Relaxed point defects in MgSiGa2N4 (Pmn21)

Each is one defect in a periodic cell, named by the atoms that it adds and removes. Nearby atoms may have rearranged, and its site needn't be the most stable one. Unless it was free, the lattice is the bulk crystal's, which may come from another functional.

Si in place of one N atom (Ga16Mg8N31Si9, charge +3), loosely relaxed in r2SCAN:
64
Lattice="6.4034 5.3871 -5.0908 6.4034 -5.3871 -5.0908 -6.4034 5.3871 -5.0908" pbc="T T T"
N 6.388 4.887 -12.931
Ga 8.024 3.631 -12.685
Mg 3.206 6.273 -12.712
Ga 4.796 3.661 -12.644
N 6.39 1.06 -10.945
N 9.502 0.656 -10.772
N 1.757 3.675 -10.782
N 1.829 8.98 -10.762
N 3.269 0.701 -10.685
Ga 1.793 1.822 -10.738
N 4.635 3.643 -10.698
N 8.195 3.62 -10.742
N 3.153 6.099 -10.595
Ga 7.99 1.74 -10.175
Ga 4.809 1.767 -10.14
Si 3.183 4.427 -10.121
Ga 1.605 7.159 -10.137
Mg 6.434 4.24 -9.898
Si -0.102 1.04 -8.809
N -1.564 1.83 -8.461
N 3.188 -1.01 -8.419
N 9.619 -1.012 -8.396
N 3.133 4.27 -8.39
N 4.954 1.764 -8.207
N 7.825 1.765 -8.237
N -1.386 7.238 -8.188
N 1.412 7.207 -8.206
N 6.391 -0.693 -8.136
N -0.009 4.693 -8.09
N 1.187 1.737 -7.875
N 6.395 4.626 -7.862
Mg 3.162 6.229 -7.763
Ga 4.815 -1.729 -7.69
Ga 7.979 -1.647 -7.653
Mg -3.057 6.197 -7.698
Mg 3.168 0.889 -7.609
Si 6.395 0.98 -7.609
Ga -1.578 3.607 -7.64
Ga 4.698 3.554 -7.578
Ga 8.1 3.552 -7.598
Si 0.007 6.387 -7.589
Ga 1.529 3.638 -7.533
Si 0.251 0.883 -6.502
N 6.428 1.084 -5.874
N 4.63 -1.718 -5.763
N -1.769 3.604 -5.685
N 1.741 3.544 -5.571
N 4.577 3.6 -5.648
N 6.396 -4.369 -5.534
N 3.337 0.732 -5.488
Mg 6.409 4.333 -5.54
Ga 4.482 -3.511 -5.268
Ga -1.631 1.73 -5.182
Si 3.23 -0.947 -5.073
Mg 6.386 -0.837 -5.102
Si -3.185 4.409 -5.062
Mg -0.018 4.526 -5.119
Ga 4.865 1.791 -5.029
Si 3.174 4.405 -5.044
Ga 1.788 1.693 -4.896
N 3.22 -1.063 -3.338
N -1.399 1.754 -3.117
N 1.47 1.753 -2.851
Si -0.03 0.943 -2.484

Si in place of one N atom (Ga16Mg8N31Si9, charge +5), loosely relaxed in r2SCAN:
64
Lattice="6.4034 5.3871 -5.0908 6.4034 -5.3871 -5.0908 -6.4034 5.3871 -5.0908" pbc="T T T"
N 6.392 4.798 -13.099
Ga 8.074 3.519 -12.872
Ga 4.779 3.623 -12.674
Mg 3.241 6.271 -12.701
N 6.389 1.069 -10.973
N 1.84 8.955 -10.76
N 3.262 0.686 -10.689
N 9.526 0.712 -10.724
N 4.611 3.612 -10.739
N 1.745 3.668 -10.739
N 3.25 6.089 -10.606
Ga 1.802 1.825 -10.48
Ga 4.796 1.765 -10.18
Ga 1.622 7.118 -10.179
Ga 7.948 1.553 -10.11
Si 3.197 4.405 -10.113
Mg 6.303 4.154 -9.789
Si -0.107 1.016 -8.76
N 3.234 -1.036 -8.46
N 9.6 -1.017 -8.382
N -1.524 1.84 -8.395
N 3.141 4.248 -8.384
N 5.021 1.819 -8.251
N 7.847 1.796 -8.235
N 1.431 7.118 -8.24
N -1.402 7.189 -8.209
N 6.399 -0.683 -8.122
N -0.009 4.645 -8.097
N 1.332 1.581 -7.939
N 6.388 4.649 -7.818
Ga 4.83 -1.715 -7.652
Mg 3.319 0.89 -7.717
Ga -1.602 3.626 -7.672
Mg 3.165 6.177 -7.698
Ga 7.975 -1.667 -7.598
Si 6.405 0.991 -7.609
Ga 8.077 3.597 -7.586
Si -0.003 6.339 -7.626
Ga 1.535 3.576 -7.541
Ga 4.705 3.575 -7.533
Si 0.832 0.32 -6.619
N 1.59 -1.227 -5.899
N 6.403 1.084 -5.873
N 4.51 -1.654 -5.75
N -1.744 3.554 -5.713
N 3.185 0.877 -5.558
N 1.724 3.629 -5.6
N 4.578 3.642 -5.627
N 6.385 -4.325 -5.522
Mg 6.423 4.35 -5.431
Ga 4.485 -3.443 -5.197
Si 3.15 -0.798 -5.105
Mg 6.352 -0.838 -5.1
Si -3.163 4.388 -5.094
Mg -0.044 4.522 -5.119
Ga -1.696 1.798 -4.965
Ga 4.824 1.83 -5.04
Si 3.172 4.428 -5.023
Ga 1.648 1.882 -4.858
N 3.168 -1.026 -3.389
N -1.422 1.76 -3.029
N 1.422 1.781 -2.919
Mg 3.269 0.855 -2.599
Si -0.02 0.96 -2.408

Si in place of one N atom (Ga16Mg8N31Si9, charge +7), loosely relaxed in r2SCAN:
64
Lattice="6.4034 5.3871 -5.0908 6.4034 -5.3871 -5.0908 -6.4034 5.3871 -5.0908" pbc="T T T"
N 6.385 4.761 -13.193
Ga 4.819 3.687 -12.722
Ga 7.997 3.769 -12.688
N 6.437 1.092 -10.979
N 2.015 8.964 -10.867
N 8.226 3.647 -10.78
N 1.837 3.66 -10.806
N 4.674 3.664 -10.804
N 3.284 6.231 -10.667
N 9.612 0.739 -10.62
N 3.247 0.793 -10.624
Ga 1.661 1.845 -10.158
Ga 4.799 1.847 -10.157
Ga 8.057 1.827 -10.186
Si 3.251 4.459 -10.231
Mg 6.443 4.509 -10.246
Mg 0.064 9.9 -10.181
Ga 1.577 7.15 -10.14
N 9.643 -1.173 -8.509
N 3.255 4.404 -8.482
N 3.17 -0.915 -8.31
N 5.025 1.83 -8.254
N 7.89 1.821 -8.251
N -1.414 7.18 -8.27
N 1.37 1.84 -8.232
N 6.439 4.708 -8.178
N 1.459 7.271 -8.233
Ga 4.874 -1.704 -8.109
N 6.48 -0.687 -8.026
Mg 9.554 0.7 -8.032
N -1.516 1.958 -7.951
Ga 8.089 -1.831 -7.662
Si 6.438 1.057 -7.651
Ga 4.884 3.664 -7.662
Ga 7.911 3.654 -7.698
Mg 3.101 6.236 -7.659
Mg 3.257 0.972 -7.648
Ga 1.918 3.475 -7.576
Mg -3.125 6.274 -7.608
Si 0.013 1.025 -7.527
Si 0.015 6.809 -7.523
Ga -2.716 2.642 -6.47
N 6.556 -4.387 -5.852
N 6.435 1.158 -5.907
Ga 4.822 -3.726 -5.774
Mg 6.476 -0.825 -5.769
N 0.058 1.066 -5.802
N 1.821 3.648 -5.724
N 4.702 3.671 -5.74
N 3.254 0.803 -5.581
N 4.724 -1.78 -5.358
Si 3.146 -0.823 -5.159
N -1.684 3.609 -5.221
Ga 1.664 1.812 -5.064
Ga 4.834 1.846 -5.123
Si 3.277 4.406 -5.13
Mg 0.107 4.573 -5.141
Si -3.157 4.582 -4.937
Ga -1.413 1.577 -4.759
Si 4.584 -2.039 -3.694
N 3.272 -1.063 -3.33
N 1.501 1.755 -3.151
N -1.402 1.753 -2.839
Si 0.162 0.935 -2.489

Si in place of one N atom (Ga16Mg8N31Si9, charge -1), loosely relaxed in r2SCAN:
64
Lattice="6.4034 5.3871 -5.0908 6.4034 -5.3871 -5.0908 -6.4034 5.3871 -5.0908" pbc="T T T"
N 6.382 4.69 -13.214
Ga 4.779 3.721 -12.701
Ga 7.985 3.722 -12.701
N 6.384 1.165 -10.921
N 1.837 3.572 -10.874
N 4.629 3.678 -10.767
N 8.134 3.679 -10.767
N 1.736 9.033 -10.768
N 3.194 0.729 -10.692
N 9.57 0.728 -10.692
N 3.138 6.115 -10.626
Ga 1.602 1.786 -10.165
Ga 4.746 1.825 -10.186
Ga 8.021 1.827 -10.184
Si 3.178 4.42 -10.164
Mg 6.381 4.548 -10.182
Ga 1.557 7.186 -10.141
N 3.178 -0.992 -8.431
N 9.585 -0.994 -8.43
N 3.259 4.298 -8.431
Si -0.02 4.59 -8.379
N 4.948 1.779 -8.254
N 7.815 1.779 -8.253
N -1.508 1.662 -8.217
N 1.464 1.663 -8.215
N -1.48 7.312 -8.202
N 1.437 7.312 -8.201
N 6.381 -0.735 -8.065
N 6.381 4.668 -8.096
Ga 4.73 -1.821 -7.712
Ga 8.031 -1.822 -7.714
Si 6.382 1.006 -7.677
Mg 3.128 6.224 -7.688
Mg 3.231 0.861 -7.626
Mg 9.532 0.86 -7.627
Si -0.022 0.968 -7.627
Ga -1.755 3.505 -7.565
Ga 1.707 3.507 -7.564
Ga 4.825 3.612 -7.616
Ga 7.936 3.612 -7.614
Si -0.021 6.572 -7.578
N 6.382 1.161 -5.955
N 6.382 -4.307 -5.87
N -0.023 1.07 -5.881
N 4.524 -1.814 -5.782
Mg 6.382 -0.891 -5.682
N 4.623 3.646 -5.679
N -1.851 3.577 -5.603
N 1.806 3.576 -5.603
N 3.221 0.728 -5.534
Mg -0.022 4.537 -5.279
Ga 4.758 -3.6 -5.076
Si 3.182 -0.967 -5.073
Ga -1.649 1.741 -5.071
Ga 1.604 1.741 -5.07
Ga 4.802 1.799 -5.051
Si -3.246 4.447 -5.07
Si 3.202 4.446 -5.069
Mg 6.381 4.551 -5.109
N 3.098 -1.09 -3.34
N -1.456 1.724 -3.139
N 1.412 1.722 -3.139
Mg 3.231 0.836 -2.598
Si -0.022 0.955 -2.516

Si in place of one N atom (Ga16Mg8N31Si9, charge -3), loosely relaxed in r2SCAN:
64
Lattice="6.4034 5.3871 -5.0908 6.4034 -5.3871 -5.0908 -6.4034 5.3871 -5.0908" pbc="T T T"
N 6.308 4.51 -13.135
Ga 8.016 3.66 -12.761
Ga 4.722 3.567 -12.667
N 6.396 1.159 -10.965
N 1.724 3.682 -10.849
N 8.185 3.663 -10.806
N 1.737 9.016 -10.823
N 4.539 3.61 -10.731
N 3.119 6.126 -10.655
N 9.637 0.778 -10.621
Ga 1.633 1.745 -10.405
Ga 4.706 1.747 -10.172
Ga 8.054 1.811 -10.184
Mg 6.366 4.431 -10.202
Si 3.126 4.457 -10.152
Ga 1.579 7.188 -10.16
Mg -0.019 9.935 -10.155
N 3.203 -1.125 -8.599
N 9.578 -1.083 -8.423
N 3.214 4.474 -8.416
N 6.413 -0.679 -8.236
Si 1.696 1.645 -8.177
N 5.007 1.772 -8.238
N 7.825 1.773 -8.247
N 6.373 4.625 -8.16
N -1.425 7.184 -8.229
N 1.426 7.179 -8.216
N -0.04 4.761 -8.098
N -1.57 1.529 -7.96
Ga 4.831 -1.787 -7.779
Ga -1.56 3.48 -7.776
Ga 7.936 -1.754 -7.682
Ga 7.971 3.611 -7.657
Mg 9.481 0.789 -7.626
Si 6.417 0.972 -7.642
Ga 4.754 3.607 -7.641
Ga 1.568 3.773 -7.59
Mg 3.208 6.328 -7.596
Si -0.019 6.415 -7.61
Si -0.143 0.779 -7.462
Mg 3.615 0.531 -7.314
N 4.5 -0.996 -6.139
N 6.394 -4.434 -5.957
N 6.402 1.091 -5.892
N -1.771 3.59 -5.776
N -3.135 6.059 -5.839
N -0.063 0.958 -5.724
N 4.602 3.661 -5.69
N 1.723 3.761 -5.62
N 3.118 0.899 -5.229
Si -3.2 4.425 -5.22
Mg -0.064 4.605 -5.214
Si 3.175 -0.864 -5.101
Mg 6.268 -0.945 -5.116
Ga -1.682 1.764 -5.121
Ga 4.805 1.836 -5.058
Ga 1.511 1.88 -5.109
Si 3.19 4.487 -5.06
Ga 4.963 -3.451 -4.903
N 3.192 -1.141 -3.384
N -1.46 1.76 -3.167
N 1.344 1.801 -3.131
Mg 3.183 0.846 -2.836
Si -0.047 0.928 -2.571

Si in place of one N atom (Ga16Mg8N31Si9, charge +2, atomic moments summing to 1.8 μB), loosely relaxed in r2SCAN:
64
Lattice="6.4034 5.3871 -5.0908 6.4034 -5.3871 -5.0908 -6.4034 5.3871 -5.0908" pbc="T T T"
N 6.403 4.665 -13.2
Ga 4.796 3.697 -12.692
Ga 8.011 3.697 -12.692
N 6.404 1.1 -10.934
N 1.817 3.595 -10.804
N 4.636 3.645 -10.762
N 8.171 3.646 -10.762
N 1.773 9.024 -10.771
N 3.21 0.73 -10.666
N 9.598 0.73 -10.666
N 3.183 6.116 -10.632
Ga 1.616 1.769 -10.18
Ga 4.755 1.806 -10.162
Ga 8.053 1.806 -10.162
Si 3.204 4.429 -10.161
Mg 6.404 4.532 -10.19
Ga 1.608 7.188 -10.174
N 3.194 -1.032 -8.424
N 9.613 -1.032 -8.424
N 3.25 4.323 -8.416
Si 0.001 4.526 -8.395
N -1.456 1.69 -8.221
N 1.456 1.689 -8.221
N 4.969 1.783 -8.237
N 7.838 1.783 -8.237
N -1.454 7.239 -8.217
N 1.454 7.24 -8.217
N 6.404 4.672 -8.109
N 6.404 -0.731 -8.025
Ga 4.75 -1.83 -7.685
Ga 8.057 -1.83 -7.685
Si 6.404 1.021 -7.653
Mg 3.188 6.24 -7.657
Mg 3.256 0.831 -7.634
Mg 9.551 0.831 -7.634
Si 0 0.945 -7.597
Ga 4.86 3.622 -7.611
Ga 7.947 3.622 -7.611
Ga -1.859 3.416 -7.51
Ga 1.859 3.415 -7.511
Si 0 6.658 -7.542
N 6.404 -4.32 -5.862
N 0 1.063 -5.868
N 6.404 1.136 -5.908
Mg 6.404 -0.886 -5.815
N 4.587 -1.792 -5.713
N 4.631 3.638 -5.68
N -1.792 3.603 -5.617
N 1.794 3.602 -5.618
N 3.221 0.73 -5.54
Ga 4.788 -3.618 -5.089
Si 3.2 -0.958 -5.071
Ga 4.796 1.801 -5.083
Si -3.226 4.449 -5.064
Si 3.226 4.449 -5.064
Mg 0.001 4.529 -5.1
Mg 6.404 4.534 -5.108
Ga -1.61 1.734 -5.049
Ga 1.611 1.734 -5.049
N 3.154 -1.064 -3.325
N -1.431 1.736 -3.124
N 1.431 1.736 -3.124
Mg 3.215 0.853 -2.566
Si 0 0.957 -2.508

Si in place of one N atom (Ga16Mg8N31Si9, charge +4, atomic moments summing to 0.6 μB), loosely relaxed in r2SCAN:
64
Lattice="6.4034 5.3871 -5.0908 6.4034 -5.3871 -5.0908 -6.4034 5.3871 -5.0908" pbc="T T T"
N 6.374 4.809 -13.104
Ga 8.034 3.588 -12.835
Ga 4.775 3.639 -12.669
Mg 3.216 6.273 -12.699
N 6.386 1.053 -10.961
N 1.845 8.951 -10.759
N 3.266 0.66 -10.694
N 9.519 0.719 -10.748
N 4.581 3.582 -10.737
N 1.726 3.651 -10.739
N 3.21 6.071 -10.606
Ga 1.808 1.811 -10.433
Ga 4.788 1.741 -10.166
Ga 1.643 7.126 -10.157
Ga 7.95 1.611 -10.137
Si 3.174 4.399 -10.12
Mg 6.254 4.157 -9.775
Si -0.124 1.026 -8.772
N 3.221 -1.032 -8.451
N 9.592 -1.009 -8.386
N -1.548 1.84 -8.405
N 3.138 4.252 -8.386
N 4.996 1.8 -8.234
N 7.833 1.797 -8.247
N -1.388 7.211 -8.188
N 1.431 7.16 -8.212
N 6.396 -0.695 -8.116
N -0.016 4.666 -8.108
N 1.295 1.627 -7.964
N 6.391 4.639 -7.805
Ga 4.819 -1.748 -7.688
Ga -1.6 3.626 -7.66
Mg -3.121 6.242 -7.691
Mg 3.182 6.204 -7.741
Ga 7.975 -1.689 -7.603
Mg 3.274 0.872 -7.648
Si 6.4 0.983 -7.61
Ga 1.525 3.591 -7.552
Ga 8.079 3.589 -7.585
Si 0.004 6.356 -7.614
Ga 4.693 3.566 -7.523
Si 0.656 0.413 -6.53
N 6.434 1.091 -5.876
N 4.5 -1.672 -5.773
N 1.562 -1.191 -5.843
N -1.731 3.521 -5.706
N 1.744 3.633 -5.612
N 4.588 3.656 -5.616
N 6.383 -4.321 -5.533
N 3.318 0.872 -5.513
Mg 6.434 4.361 -5.459
Ga 4.49 -3.453 -5.214
Si 3.163 -0.79 -5.098
Mg 6.337 -0.836 -5.119
Ga -1.559 1.657 -5.1
Si -3.148 4.357 -5.085
Mg -0.03 4.506 -5.111
Ga 4.882 1.843 -5.018
Si 3.173 4.444 -5.031
Ga 1.753 1.86 -4.898
N 3.174 -1.035 -3.38
N -1.398 1.744 -3.072
N 1.444 1.771 -2.937
Si -0.005 0.962 -2.425

Si in place of one N atom (Ga16Mg8N31Si9, charge +6, atomic moments summing to 0.5 μB), loosely relaxed in r2SCAN:
64
Lattice="6.4034 5.3871 -5.0908 6.4034 -5.3871 -5.0908 -6.4034 5.3871 -5.0908" pbc="T T T"
N 6.403 4.738 -13.221
Ga 4.837 3.664 -12.726
Ga 8.015 3.746 -12.691
N 6.438 1.078 -10.966
N 1.967 8.988 -10.854
N 1.859 3.647 -10.817
N 8.22 3.642 -10.763
N 4.681 3.665 -10.803
N 3.28 6.249 -10.765
N 9.607 0.718 -10.588
N 3.248 0.778 -10.622
Ga 1.668 1.824 -10.178
Ga 4.798 1.842 -10.16
Ga 8.052 1.817 -10.176
Si 3.26 4.484 -10.247
Mg 6.428 4.552 -10.248
Mg 0.072 9.88 -10.221
Ga 1.609 7.168 -10.139
Si -1.493 3.615 -8.681
N 9.64 -1.218 -8.511
N 3.231 4.441 -8.492
N 3.221 -0.968 -8.33
N 1.407 1.815 -8.25
N -1.404 7.164 -8.261
N 5.021 1.825 -8.249
N 7.893 1.832 -8.233
N -1.468 1.924 -8.19
N 6.398 4.723 -8.168
N 1.48 7.234 -8.22
N 6.463 -0.69 -8.015
Mg 9.532 0.646 -8
Ga 4.859 -1.727 -7.753
Ga 8.067 -1.852 -7.665
Ga 4.844 3.662 -7.671
Ga 7.873 3.687 -7.704
Mg 3.253 0.944 -7.644
Si 0.022 1.019 -7.577
Si 6.433 1.054 -7.634
Ga 1.851 3.507 -7.611
Mg -3.141 6.267 -7.611
Mg 3.193 6.277 -7.603
Si 0.028 6.741 -7.529
Ga -2.799 2.697 -6.706
N 0.033 1.084 -5.856
N 6.443 1.171 -5.894
N 6.499 -4.359 -5.845
Mg 6.528 -0.797 -5.683
N 1.795 3.638 -5.733
N 4.682 3.652 -5.744
N 3.243 0.764 -5.553
N -1.717 3.619 -5.475
N 4.726 -1.748 -5.406
Ga 4.834 -3.762 -5.255
Si 3.166 -0.879 -5.103
Ga 1.642 1.791 -5.076
Ga 4.823 1.828 -5.117
Si 3.251 4.379 -5.134
Mg 0.055 4.543 -5.121
Si -3.124 4.544 -4.966
Ga -1.44 1.731 -4.861
N 3.325 -1.095 -3.291
N 1.467 1.732 -3.144
N -1.41 1.784 -2.96
Si 0.066 0.973 -2.489

Si in place of one Mg atom (Ga16Mg7N32Si9, charge +2), relaxed in r2SCAN:
64
Lattice="6.4034 5.3871 -5.0908 6.4034 -5.3871 -5.0908 -6.4034 5.3871 -5.0908" pbc="T T T"
N 6.4 4.647 -13.184
Ga 4.788 3.609 -12.74
Ga 8.012 3.609 -12.739
N 6.401 1.036 -11.034
N 4.523 3.594 -10.8
N 8.278 3.595 -10.799
N 1.758 8.994 -10.796
N 3.168 0.743 -10.665
N 9.634 0.743 -10.665
N 1.541 3.753 -10.711
N 3.197 6.124 -10.687
Mg 6.4 4.499 -10.271
Ga 1.566 1.761 -10.174
Ga 4.778 1.758 -10.191
Ga 8.024 1.759 -10.191
Si 3.163 4.469 -10.16
Ga 1.64 7.168 -10.185
N 3.216 -1.063 -8.443
N 9.584 -1.063 -8.443
N 3.19 4.336 -8.437
N -0.002 4.682 -8.382
N -1.44 7.155 -8.259
N 1.434 7.155 -8.259
N 6.399 -0.735 -8.175
N -1.421 1.762 -8.241
N 1.415 1.762 -8.24
N 4.987 1.753 -8.221
N 7.815 1.754 -8.221
N 6.4 4.659 -8.166
Ga 4.835 -1.77 -7.68
Ga 7.963 -1.769 -7.681
Mg 3.194 0.861 -7.695
Si 6.401 0.918 -7.664
Mg 9.607 0.861 -7.695
Ga -1.616 3.588 -7.658
Ga 1.612 3.587 -7.656
Ga 4.82 3.614 -7.659
Ga 7.982 3.616 -7.659
Mg 3.204 6.256 -7.67
Si -0.003 6.389 -7.688
Si -0.003 0.952 -7.619
N 6.4 -4.349 -5.902
N -0.003 1.055 -5.88
N 6.4 0.827 -5.827
N -1.772 3.643 -5.726
N 1.766 3.643 -5.724
N 4.64 3.607 -5.705
N 4.857 -1.633 -5.621
N 3.2 0.737 -5.596
Ga 4.831 -3.624 -5.084
Si 3.236 -0.919 -5.069
Si 6.402 -0.817 -5.108
Ga -1.608 1.787 -5.097
Ga 1.601 1.786 -5.097
Ga 4.757 1.781 -5.094
Si -3.213 4.429 -5.101
Si 3.207 4.429 -5.101
Mg -0.003 4.524 -5.143
Mg 6.4 4.519 -5.113
N 3.208 -1.051 -3.346
N -1.432 1.774 -3.14
N 1.425 1.775 -3.139
Mg 3.193 0.869 -2.58
Si -0.003 0.951 -2.558
